Relaxed structures from a DFT study of these cases:
- a Ga vacancy with added H near the interface of amorphous HfO2 on amorphous InGa3Zn2O8
- a Ga vacancy near the interface of amorphous HfO2 on amorphous InGa3Zn2O8

They can include metastable forms and reference structures, such as a clean host or a free molecule. Learned potentials proposed many of the starting structures, and made any amorphous part.

A periodic cell (Ga29HHf40In10O160Zn20, charge -2), relaxed in r2SCAN:
260
Lattice="11 0 0 0 11 0 0 0 25.96" pbc="T T T"
O 6.289 8.398 0.008
Ga 0.831 4.846 0.186
O 0.599 1.325 0.366
Ga 1.792 9.346 0.548
O 4.396 5.837 0.624
O 4.321 0.012 0.662
O 0.527 8.024 0.791
O 10.243 5.83 0.944
O 3.45 8.497 0.883
Zn 4.804 1.923 1.033
In 9.699 2.427 1.085
O 7.67 9.983 1.326
O 1.804 5.485 1.663
Zn 7.267 0.836 1.774
O 7.092 5.773 1.79
Zn 7.028 7.939 1.794
In 9.749 9.82 1.823
O 0.994 10.354 1.919
Ga 1.371 1.281 2.132
Ga 4.493 9.77 2.09
O 3.134 2.012 2.156
O 6.297 2.497 2.213
Ga 0.506 6.753 2.261
O 8.966 7.767 2.293
O 0.551 3.014 2.368
In 3.486 6.738 2.393
O 9.321 0.872 2.506
Ga 8.865 5.62 2.531
O 8.911 3.727 2.566
Zn 2.576 3.818 2.66
Zn 5.971 4.383 2.735
O 5.22 8.059 2.846
O 1.722 7.84 3.105
O 5.73 10.999 3.052
O 4.182 4.875 3.341
O 3.293 10.161 3.433
O 10.563 5.804 3.545
Zn 4.024 0.984 3.696
Ga 1.479 9.634 3.711
Zn 7.835 2.7 3.804
Ga 0.078 4.046 3.878
O 10.289 9.613 3.933
O 1.159 0.752 4.061
O 8.151 6.053 4.29
O 1.826 4.242 4.505
In 9.031 7.944 4.478
In 10.089 0.728 4.564
Ga 6.711 10.661 4.554
Ga 5.443 7.861 4.709
O 7.088 8.89 4.679
O 6.495 3.734 4.774
O 3.477 6.899 4.829
O 8.005 0.996 4.968
O 10.126 2.943 5.014
Ga 3.358 5.057 5.105
O 3.67 1.978 5.234
Ga 7.229 5.195 5.604
O 1.588 9.281 5.553
O 5.921 6.459 5.765
In 1.904 1.245 6.029
O 5.89 0.26 6.069
Zn 5.069 2.945 6.083
Ga 2.771 8.03 6.09
O 4.564 8.721 6.267
O 9.685 7.917 6.416
O 10.834 0.256 6.556
O 3.988 4.538 6.734
Zn 0.035 9.236 6.733
Ga 10.35 3.397 6.826
Ga 7.481 1.182 6.9
O 10.635 5.173 7.045
O 8.054 5.072 7.246
Ga 4.745 10.368 7.15
O 0.981 2.618 7.297
O 6.314 2.478 7.447
Zn 5.655 7.305 7.439
O 3.024 10.984 7.373
O 9.072 2.217 7.533
Ga 9.191 6.557 7.596
O 2.055 7.456 7.669
O 8.309 10.692 7.782
Ga 9.919 0.59 8.211
O 7.449 7.522 8.24
Zn 0.873 5.902 8.263
Ga 4.09 4.695 8.638
O 5.78 10.081 8.609
O 0.386 9.764 8.667
Ga 7.52 9.297 8.817
O 4.545 6.759 8.885
Ga 2.169 10.333 8.886
Zn 1.643 2.633 9.021
In 7.796 3.838 9.023
O 10.322 6.902 9.024
Zn 5.417 1.953 9.13
O 3.636 2.897 9.054
O 5.805 4.583 9.304
Ga 2.864 7.431 9.401
O 2.395 5.469 9.51
O 3.421 9.215 9.615
O 7.233 2.014 9.827
O 9.842 3.721 9.836
O 1.888 0.757 9.95
Ga 10.729 8.469 9.926
O 9.902 0.894 10.055
H 9.949 4.665 10.056
In 6.368 6.509 10.15
O 8.99 9.163 10.122
O 4.826 0.756 10.529
O 6.531 8.727 10.513
Ga 4.97 9.921 10.503
O 1.387 7.795 10.603
O 7.952 5.323 10.712
O 1.41 3.082 10.863
Ga 8.296 1.204 10.978
Zn 0.459 0.302 11.108
In 3.315 2.006 11.15
Ga 1.962 4.891 11.312
O 3.599 4.045 11.747
Ga 7.976 9.113 11.668
O 0.173 5.184 11.766
In 10.525 3.118 11.912
O 5.182 6.631 11.883
O 0.057 9.537 11.866
O 7.709 10.888 12.191
O 4.746 9.499 12.304
Zn 7.963 4.387 12.362
O 8.468 2.318 12.458
Ga 1.172 8.054 12.474
Ga 4.858 5.011 12.551
O 0.093 1.237 12.813
O 2.186 6.366 12.83
O 2.986 0.994 12.937
O 7.755 8.018 13.066
Zn 5.782 8.065 13.087
O 6.288 4.102 13.229
Zn 10.356 10.391 13.432
O 10.714 7.438 13.501
Zn 3.584 10.226 13.544
O 1.114 3.558 13.691
O 9.434 4.494 13.707
Hf 0.278 5.488 13.793
O 2.21 8.701 13.984
Hf 7.476 0.983 14.059
Hf 1.655 1.757 14.188
O 4.244 5.272 14.368
Zn 9.033 7.551 14.46
Hf 3.205 6.976 14.647
O 8.898 10.754 14.692
O 5.811 2.038 14.827
O 5.007 7.975 14.882
O 0.474 10.707 15.007
Hf 5.527 3.999 15.175
O 6.166 10.641 15.25
O 8.622 2.228 15.298
O 1.671 5.786 15.336
O 3.236 10.704 15.438
O 3.232 2.556 15.515
O 10.054 5.989 15.648
O 7.159 5.085 15.715
Hf 9.024 4.229 15.786
O 0.669 1.91 15.982
O 8.021 8.036 16.02
Hf 9.975 0.848 16.116
Hf 1.61 9.477 16.124
Hf 4.651 0.942 16.151
Hf 6.186 8.882 16.366
O 2.801 7.772 16.567
O 0.032 8.136 16.715
O 10.945 4.063 16.953
Hf 0.647 6.196 17.02
Hf 1.914 3.001 17.17
O 5.331 3.999 17.191
O 10.047 10.392 17.509
O 5.514 7.212 17.556
O 5.997 1.225 17.652
O 8.433 4.27 17.729
Hf 9.134 8.491 17.712
O 4.9 9.774 17.81
O 3.516 1.84 17.904
O 9.546 1.823 17.898
Hf 6.796 5.59 17.869
O 7.455 9.642 17.944
O 2.106 10.198 17.856
O 2.161 4.867 17.986
Hf 3.714 8.094 18.416
O 8.236 6.844 18.635
O 1.087 1.917 18.686
Hf 5.274 2.814 18.88
Hf 10.097 3.642 18.86
O 10.749 5.764 18.862
O 1.686 7.55 18.971
Hf 6.41 10.934 19.23
Hf 10.048 0.416 19.28
Hf 2.655 0.532 19.337
O 6.128 4.715 19.54
O 10.131 8.444 19.526
O 3.863 6.447 19.657
O 6.929 2.073 19.84
Hf 1.784 5.655 19.89
O 4.625 0.938 20.006
O 3.268 9.439 20.063
O 8.345 10.801 20.129
O 8.881 4.522 20.248
O 0.767 10.789 20.162
O 0.71 3.968 20.352
Hf 9.457 6.501 20.42
O 9.855 2.089 20.468
O 4.145 3.454 20.462
Hf 0.962 8.779 20.488
O 6.126 9.747 20.946
O 2.349 1.609 21.174
Hf 4.72 5.338 21.228
O 0.395 6.81 21.231
Hf 7.602 3.303 21.278
O 8.042 7.682 21.302
Hf 0.551 2.342 21.523
O 2.639 5.616 21.725
Hf 8.096 9.618 21.818
Hf 4.345 9.07 21.868
O 10.25 9.493 21.917
Hf 4.184 2.039 22.047
O 6.625 4.918 22.037
O 5.278 7.202 22.032
O 2.256 8.458 22.133
O 6.201 2.17 22.508
O 9.141 5.734 22.459
O 4.206 10.987 22.526
O 4.214 4.007 22.935
O 8.662 2.857 22.951
Hf 7.247 6.674 22.969
O 0.438 3.496 23.138
Hf 1.597 6.771 23.063
O 0.408 0.946 23.221
O 7.235 8.695 23.516
O 8.662 10.767 23.488
Hf 10.645 10.163 23.735
Hf 9.604 4.413 23.911
O 0.272 8.201 23.945
O 3.143 1.726 24.031
O 4.26 8.961 23.995
O 3.093 6.399 24.33
Hf 7.079 2.207 24.409
O 0.293 5.799 24.516
O 5.804 5.971 24.47
Hf 3.906 10.879 24.575
O 6.055 0.317 24.655
Hf 1.235 2.187 24.661
Hf 4.116 4.516 24.845
O 8.465 6.468 24.756
O 1.902 10.291 24.95
O 8.011 3.898 25.125
Hf 7.485 9.992 25.169
Hf 4.632 7.476 25.325
O 5.403 3.016 25.415
Hf 10.152 7.357 25.399
O 10.645 3.493 25.526
O 2.298 3.832 25.468
O 9.583 9.414 25.515
O 8.198 1.242 25.859
Zn 7.099 5.408 25.891

A periodic cell (Ga29HHf40In10O160Zn20, charge +3, net moment 1 μB), relaxed in r2SCAN:
260
Lattice="11 0 0 0 11 0 0 0 25.96" pbc="T T T"
O 6.36 8.401 0.026
Ga 0.882 4.848 0.2
O 0.589 1.313 0.358
Ga 1.829 9.341 0.548
O 4.538 5.748 0.735
O 4.33 10.994 0.65
O 0.513 8.076 0.853
O 3.473 8.458 0.899
Zn 4.749 1.911 0.961
O 10.272 5.846 0.969
In 9.717 2.439 1.071
O 7.634 9.994 1.3
Zn 7.226 0.876 1.712
O 1.843 5.522 1.679
O 7.197 5.856 1.682
Zn 7.086 7.919 1.769
In 9.833 9.818 1.79
O 1.072 10.382 1.922
Ga 1.395 1.309 2.1
O 3.151 2.034 2.149
O 6.232 2.616 2.121
Zn 5.714 4.573 2.07
Ga 4.523 9.783 2.078
Ga 0.533 6.777 2.287
O 8.977 7.85 2.288
O 9.285 0.83 2.442
O 0.572 3.041 2.361
In 3.486 6.78 2.448
Ga 8.907 5.589 2.512
O 8.9 3.707 2.562
Zn 2.619 3.846 2.671
O 5.267 8.092 2.832
O 5.794 0.089 2.99
O 1.725 7.876 3.164
O 4.237 4.895 3.347
O 3.371 10.171 3.464
Zn 7.558 2.854 3.638
O 10.577 5.815 3.562
Zn 4.028 1.023 3.682
Ga 1.518 9.697 3.711
Ga 0.144 4.069 3.874
O 10.321 9.649 3.945
O 1.171 0.784 4.046
O 8.139 6.093 4.23
In 9.043 7.985 4.449
In 10.08 0.798 4.479
O 1.88 4.26 4.541
Ga 6.737 10.689 4.502
Ga 5.46 7.912 4.691
O 7.104 8.926 4.699
O 3.488 6.907 4.83
O 8.021 1.009 4.946
O 10.231 2.96 5.027
O 6.555 3.595 5.046
Ga 3.443 5.059 5.105
O 3.675 1.97 5.254
Ga 7.18 5.221 5.492
O 1.64 9.406 5.577
O 5.912 6.5 5.743
O 5.892 0.27 6.032
In 1.882 1.296 6.015
Ga 2.758 8.069 6.035
Zn 5.064 2.902 6.124
O 4.546 8.751 6.261
O 9.727 7.952 6.409
O 10.779 0.343 6.532
Zn 0.022 9.356 6.638
Ga 7.493 1.13 6.791
Ga 10.405 3.398 6.799
O 4.035 4.534 6.769
Ga 4.723 10.4 7.117
O 8.009 5.145 7.158
O 10.557 5.17 7.206
O 3.051 0.126 7.437
O 0.992 2.634 7.377
Zn 5.657 7.357 7.406
Ga 9.139 6.594 7.495
O 9.062 2.311 7.598
O 6.322 2.353 7.556
O 1.995 7.501 7.618
O 8.299 10.769 7.857
Zn 0.983 5.894 8.109
Ga 9.948 0.625 8.231
O 7.461 7.535 8.266
In 7.666 3.692 8.643
Ga 4.154 4.757 8.639
O 5.748 10.053 8.588
O 0.362 9.981 8.693
Ga 7.494 9.328 8.812
O 4.514 6.822 8.854
Ga 2.175 10.537 8.939
O 10.24 7.042 9.04
Zn 5.413 1.822 9.147
Zn 1.674 2.798 9.104
O 3.687 2.969 9.156
O 5.926 4.712 9.309
Ga 2.812 7.511 9.336
O 2.417 5.517 9.448
O 3.328 9.291 9.63
H 9.888 6.471 9.76
Ga 10.736 8.752 9.991
O 1.875 0.969 10.053
O 9.835 1.034 10.088
In 6.29 6.607 10.136
O 7.079 2.353 10.202
O 8.936 9.232 10.152
O 9.15 4.098 10.322
O 4.873 0.68 10.532
O 1.294 7.811 10.513
O 6.492 8.712 10.512
Ga 4.921 9.849 10.524
O 0.836 3.576 10.701
O 9.14 5.427 10.838
Ga 8.197 1.142 10.981
Zn 0.428 0.45 11.178
In 3.466 1.98 11.185
Ga 1.988 4.901 11.22
O 7.819 5.624 11.38
O 3.509 3.991 11.707
Ga 7.909 9.122 11.704
O 0.067 9.6 11.821
Zn 7.316 3.696 11.854
O 5.126 6.566 11.875
O 7.522 10.87 12.15
In 10.344 3.064 12.156
O 4.642 9.435 12.305
Ga 1.1 8.009 12.399
O 8.405 2.173 12.54
O 1.777 6.157 12.546
Ga 4.747 4.976 12.593
O 2.984 1.021 12.919
O 0.132 1.249 12.925
Zn 5.728 8.032 13.091
O 7.683 8.077 13.117
O 5.956 3.742 13.16
O 10.581 7.333 13.307
O 1.142 3.684 13.426
Zn 3.496 10.21 13.548
Zn 10.373 10.394 13.454
O 9.59 4.373 13.638
O 2.217 8.522 13.84
Hf 0.256 5.507 13.934
Hf 7.388 0.903 14.12
Hf 1.8 1.988 14.176
O 4.18 5.304 14.342
Zn 9.005 7.562 14.438
O 8.862 10.719 14.654
Hf 3.256 7.038 14.764
O 5.044 7.929 14.905
O 5.721 1.865 14.994
O 0.342 10.483 15.09
Hf 5.238 3.802 15.232
O 6.203 10.477 15.247
O 8.575 2.165 15.298
O 1.669 5.816 15.324
O 3.099 10.73 15.389
O 3.175 2.872 15.462
O 7.005 4.928 15.602
O 10.035 5.896 15.62
Hf 8.839 4.184 15.658
O 0.732 1.844 15.877
Hf 9.989 0.807 16.079
O 8.096 7.939 16.064
Hf 4.741 0.551 16.322
Hf 1.541 9.448 16.251
Hf 6.266 8.75 16.401
O 2.823 7.786 16.585
O 0.03 8.032 16.779
O 0.022 4.003 16.955
Hf 0.625 6.089 17.065
Hf 1.914 2.969 17.211
O 5.28 3.982 17.222
O 10.072 10.359 17.512
O 8.458 4.273 17.631
O 5.529 7.184 17.586
O 4.828 9.785 17.556
O 6.08 1.172 17.716
Hf 9.157 8.455 17.781
O 3.539 1.744 17.852
O 9.589 1.804 17.854
Hf 6.8 5.534 17.861
O 2.101 10.152 17.939
O 2.187 4.847 17.989
O 7.437 9.586 17.996
Hf 3.727 8.068 18.459
O 1.087 1.809 18.681
O 8.238 6.799 18.656
Hf 10.093 3.616 18.825
Hf 5.302 2.769 18.884
O 10.767 5.736 18.881
O 1.734 7.534 19.023
Hf 10.186 0.439 19.246
Hf 6.574 10.985 19.33
Hf 2.716 0.498 19.382
O 6.167 4.671 19.529
O 3.897 6.4 19.648
O 10.155 8.391 19.572
O 6.997 2.057 19.865
Hf 1.826 5.628 19.924
O 4.69 0.933 20.023
O 3.453 9.424 20.04
O 8.486 10.793 20.143
O 8.877 4.494 20.187
O 0.837 10.747 20.219
O 0.753 3.929 20.312
O 4.167 3.431 20.447
Hf 9.48 6.451 20.43
O 9.892 2.09 20.451
Hf 0.954 8.742 20.541
O 6.232 9.771 20.986
O 2.386 1.601 21.169
Hf 4.766 5.305 21.207
Hf 7.668 3.289 21.295
O 0.43 6.76 21.276
O 8.101 7.665 21.319
Hf 0.583 2.335 21.522
O 2.697 5.604 21.752
Hf 8.198 9.604 21.824
Hf 4.437 9.047 21.867
Hf 4.219 2.015 22.039
O 6.654 4.891 22.039
O 5.34 7.178 22.009
O 10.333 9.441 21.971
O 2.334 8.433 22.117
O 9.154 5.651 22.422
O 6.235 2.161 22.511
O 4.233 10.96 22.525
O 4.25 3.981 22.92
Hf 7.277 6.657 22.931
O 8.707 2.819 22.97
O 0.483 3.495 23.138
Hf 1.661 6.768 23.079
O 0.457 0.946 23.227
O 7.269 8.691 23.507
O 8.725 10.768 23.495
Hf 10.729 10.162 23.771
Hf 9.664 4.391 23.899
O 3.185 1.719 24.041
O 0.374 8.205 23.999
O 4.333 8.92 24.022
Hf 7.096 2.195 24.386
O 3.138 6.377 24.418
O 0.344 5.797 24.531
O 5.832 5.972 24.478
O 6.079 0.312 24.641
Hf 3.929 10.857 24.552
Hf 1.271 2.191 24.662
O 8.539 6.476 24.698
Hf 4.146 4.485 24.803
O 1.928 10.282 24.947
O 8.082 3.853 25.148
Hf 7.524 9.99 25.096
Hf 4.668 7.45 25.349
O 5.439 3.011 25.398
Hf 10.207 7.35 25.402
O 10.696 3.503 25.538
O 2.349 3.822 25.495
O 9.611 9.418 25.532
Zn 7.224 5.433 25.791
O 8.171 1.205 25.911

A periodic cell (Ga29HHf40In10O160Zn20, charge +3, net moment 1 μB), relaxed in r2SCAN:
260
Lattice="11 0 0 0 11 0 0 0 25.96" pbc="T T T"
Ga 0.888 4.851 0.199
O 0.628 1.333 0.358
Ga 1.825 9.318 0.49
O 4.306 0.005 0.653
O 4.52 5.744 0.717
O 0.665 7.922 0.76
O 3.477 8.464 0.895
Zn 4.751 1.914 0.962
O 10.262 5.79 0.96
In 9.718 2.441 1.053
O 7.654 9.975 1.321
O 7.205 5.852 1.635
Zn 7.244 0.863 1.707
O 1.831 5.492 1.713
Zn 7.098 7.945 1.716
In 9.768 9.864 1.787
O 1.002 10.321 1.853
Zn 5.715 4.596 2.043
Ga 1.394 1.305 2.083
O 6.184 2.629 2.144
Ga 4.529 9.779 2.069
O 3.149 2.041 2.171
O 9.095 7.826 2.183
Ga 0.488 6.753 2.281
O 9.334 0.86 2.44
O 0.576 3.038 2.406
In 3.459 6.783 2.41
Ga 8.894 5.5 2.451
O 8.875 3.642 2.579
Zn 2.628 3.851 2.7
O 5.253 8.072 2.811
O 5.758 0.072 3.016
O 1.674 7.826 3.22
O 4.253 4.931 3.363
O 3.326 10.161 3.417
Zn 7.478 2.846 3.636
O 10.536 5.78 3.566
Ga 1.494 9.665 3.614
Zn 4.039 1.021 3.665
Ga 0.191 4.079 3.917
O 1.137 0.734 3.963
O 10.316 9.616 4.004
O 8.047 6.045 4.121
In 8.989 7.901 4.301
In 10.063 0.881 4.43
Ga 6.744 10.669 4.492
O 1.916 4.335 4.587
Ga 5.469 7.862 4.652
O 7.096 8.896 4.678
O 8.009 1.029 4.902
O 3.539 6.973 4.861
O 10.332 2.998 5.136
O 6.599 3.58 5.143
Ga 3.496 5.11 5.123
O 3.664 1.789 5.343
Ga 7.257 5.216 5.513
O 1.694 9.528 5.564
O 5.938 6.466 5.744
In 1.892 0.851 5.94
Ga 2.772 8.139 6.042
O 5.969 0.242 6.064
Zn 5.059 2.826 6.124
O 9.729 7.776 6.222
Zn 10.818 9.311 6.175
O 4.564 8.794 6.312
O 10.656 0.203 6.416
Ga 7.573 1.147 6.773
O 4.053 4.483 6.782
Ga 10.592 3.22 6.931
O 8.205 5.248 7.15
Ga 4.782 10.437 7.158
Zn 5.59 7.377 7.344
O 0.986 2.073 7.441
O 3.116 0.114 7.579
O 9.09 2.244 7.582
O 6.365 2.347 7.568
Ga 8.925 6.906 7.619
O 2.015 7.501 7.592
O 8.35 10.759 7.837
O 10.791 4.529 8.127
Zn 0.74 6.114 8.105
Ga 10.059 0.551 8.217
O 7.326 7.726 8.21
Zn 2.305 2.435 8.616
In 7.753 3.705 8.553
Ga 4.233 4.777 8.632
O 5.77 10.351 8.707
O 4.52 6.808 8.816
O 10.238 7.204 8.845
O 0.396 10.112 8.815
Ga 7.454 9.478 8.861
Ga 2.213 10.483 9.06
Zn 5.596 1.598 9.174
O 3.952 2.962 9.228
O 6.049 4.765 9.328
Ga 2.805 7.472 9.323
O 2.479 5.494 9.413
O 3.401 9.246 9.72
H 0.046 3.961 9.799
Ga 10.682 8.692 9.877
O 2.024 0.999 10.129
O 9.896 1.073 10.086
O 7.249 2.281 10.119
In 6.221 6.67 10.123
O 8.906 9.339 10.143
O 1.285 7.794 10.451
O 6.468 8.737 10.524
O 0.436 3.769 10.7
O 8.609 4.336 10.693
Ga 4.928 9.893 10.68
O 5.042 0.731 10.779
O 8.397 6.585 10.855
Ga 8.296 1.035 10.994
O 9.204 5.595 11.004
Zn 0.454 0.394 11.109
Ga 1.864 4.916 11.056
In 3.547 1.965 11.322
Zn 7.062 3.44 11.745
O 3.283 3.963 11.722
Ga 7.947 9.043 11.708
O 0.032 9.541 11.802
O 5.111 6.547 11.863
O 7.623 10.788 12.203
In 10.233 2.988 12.342
Ga 1.049 7.956 12.346
O 1.603 6.058 12.445
O 4.735 9.447 12.439
O 8.307 2.114 12.566
Ga 4.542 4.996 12.555
O 0.084 1.169 12.862
O 2.968 0.922 12.976
O 5.762 3.725 13.014
O 7.692 7.942 13.087
Zn 5.743 7.966 13.15
O 10.592 7.327 13.392
O 1.023 3.515 13.549
Zn 10.367 10.311 13.454
O 9.492 4.441 13.618
Zn 3.489 10.131 13.647
O 2.279 8.429 13.702
Hf 0.261 5.444 13.937
Hf 7.394 0.823 14.155
Hf 1.699 1.734 14.257
O 4.114 5.341 14.328
Zn 9.003 7.505 14.489
O 8.902 10.66 14.728
Hf 3.235 7.103 14.847
O 5.752 1.888 14.958
O 5.049 7.939 14.951
O 0.499 10.673 14.977
Hf 5.152 3.792 15.199
O 8.592 2.152 15.275
O 1.655 5.831 15.318
O 6.17 10.491 15.253
O 3.171 2.748 15.464
O 6.929 4.913 15.51
O 3.069 10.708 15.473
Hf 8.749 4.187 15.625
O 10.003 5.849 15.624
O 0.705 1.866 16.011
Hf 9.988 0.837 16.109
O 8.044 7.906 16.08
Hf 4.707 0.625 16.327
Hf 6.252 8.798 16.444
Hf 1.369 9.534 16.413
O 2.733 7.908 16.609
O 10.962 8.005 16.732
O 0.012 4.003 16.997
Hf 0.578 6.057 17.056
O 5.223 4.006 17.174
Hf 1.921 2.987 17.251
O 10.363 10.346 17.466
O 8.402 4.29 17.592
O 5.483 7.243 17.601
O 4.873 9.862 17.621
O 6.079 1.229 17.696
Hf 6.758 5.591 17.827
Hf 9.152 8.453 17.785
O 3.544 1.774 17.89
O 9.529 1.758 17.878
O 7.532 9.696 17.937
O 2.171 4.897 17.98
O 2.172 10.15 18.028
Hf 3.672 8.162 18.489
O 8.211 6.835 18.638
O 1.096 1.826 18.711
Hf 10.052 3.619 18.826
Hf 5.305 2.819 18.876
O 10.725 5.775 18.872
O 1.691 7.602 19.049
Hf 6.572 0.039 19.325
Hf 10.189 0.426 19.277
Hf 2.739 0.537 19.44
O 6.102 4.759 19.465
O 10.125 8.448 19.565
O 3.848 6.47 19.656
O 7.001 2.112 19.855
Hf 1.793 5.683 19.921
O 4.717 0.975 20.034
O 3.465 9.479 20.086
O 8.831 4.508 20.151
O 8.478 10.826 20.152
O 0.717 3.963 20.282
O 0.845 10.784 20.257
O 9.9 2.096 20.443
O 4.18 3.456 20.444
Hf 9.454 6.455 20.436
Hf 0.921 8.775 20.595
O 6.233 9.794 20.965
O 2.403 1.647 21.195
Hf 4.739 5.342 21.192
Hf 7.678 3.298 21.337
O 0.395 6.779 21.275
O 8.095 7.678 21.314
Hf 0.59 2.37 21.518
O 2.665 5.604 21.738
Hf 8.179 9.62 21.844
Hf 4.444 9.069 21.886
O 6.637 4.907 21.991
O 5.333 7.196 22.006
O 10.32 9.465 21.964
Hf 4.248 2.049 22.058
O 2.324 8.434 22.12
O 9.129 5.625 22.39
O 6.26 2.17 22.518
O 4.258 10.989 22.53
O 4.253 4.004 22.907
Hf 7.266 6.668 22.926
O 8.734 2.821 22.981
O 0.5 3.525 23.126
Hf 1.649 6.765 23.092
O 0.448 0.967 23.217
O 7.265 8.697 23.497
O 8.726 10.762 23.514
Hf 10.724 10.177 23.777
Hf 9.666 4.418 23.913
O 3.2 1.74 24.044
O 0.338 8.202 23.974
O 4.297 8.936 24.017
Hf 7.13 2.195 24.415
O 5.817 5.964 24.448
O 3.127 6.368 24.395
O 0.333 5.798 24.529
Hf 1.28 2.203 24.649
Hf 3.94 10.875 24.556
O 6.085 0.31 24.669
O 8.556 6.469 24.665
Hf 4.152 4.487 24.802
O 1.917 10.294 24.914
O 8.087 3.874 25.142
Hf 7.519 9.982 25.152
Hf 4.665 7.46 25.336
O 5.448 3.016 25.401
Hf 10.205 7.363 25.42
O 10.706 3.494 25.524
O 2.35 3.832 25.494
O 9.647 9.418 25.542
Zn 7.21 5.455 25.753
O 8.214 1.233 25.886
O 6.33 8.378 25.919
